Relaxed structures from a DFT study of gaseous Zn(nBu); name: butylzinc

They can include metastable forms and fragments. An ion may have rearranged or come apart. Learned potentials proposed many of the starting structures.

The neutral form of Zn(nBu) (4 C, 9 H and 1 Zn atoms, doublet), relaxed in ωB97X-D3(BJ):
14
pbc="F F F"
Zn -1.041 -2.286 1.101
C 0.611 0.035 -1.524
C 1.027 0.073 -0.054
C -0.076 0.554 0.896
C -1.359 -0.278 0.859
H -0.197 -0.693 -1.701
H 0.246 1.022 -1.856
H 1.456 -0.246 -2.173
H 1.909 0.728 0.059
H 1.36 -0.936 0.258
H -0.31 1.61 0.654
H 0.327 0.566 1.924
H -1.895 -0.173 -0.1
H -2.059 0.024 1.657

The cation of Zn(nBu) (4 C, 9 H and 1 Zn atoms, charge +1, singlet), relaxed in ωB97X-D3(BJ):
14
pbc="F F F"
Zn -0.144 0.155 2.054
C -0.623 -1.453 0.191
C -0.337 -0.395 -0.886
C 0.732 0.65 -0.513
C 0.426 1.49 0.723
H -1.085 -2.358 -0.234
H 0.299 -1.815 0.695
H -1.4 -1.152 0.94
H 0.007 -0.92 -1.789
H -1.28 0.105 -1.164
H 0.855 1.341 -1.365
H 1.706 0.146 -0.388
H 1.283 2.045 1.126
H -0.441 2.16 0.61

The anion of Zn(nBu) (4 C, 9 H and 1 Zn atoms, charge -1, singlet), relaxed in ωB97X-D3(BJ):
14
pbc="F F F"
Zn 1.402 -2.549 0.277
C 0.383 1.362 0.851
C 0.473 0.738 -0.541
C -0.589 -0.34 -0.806
C -0.517 -1.525 0.164
H 0.576 0.608 1.63
H -0.623 1.782 1.033
H 1.118 2.175 0.98
H 1.474 0.286 -0.665
H 0.391 1.538 -1.303
H -0.438 -0.708 -1.839
H -1.585 0.163 -0.82
H -1.24 -2.309 -0.147
H -0.826 -1.22 1.186
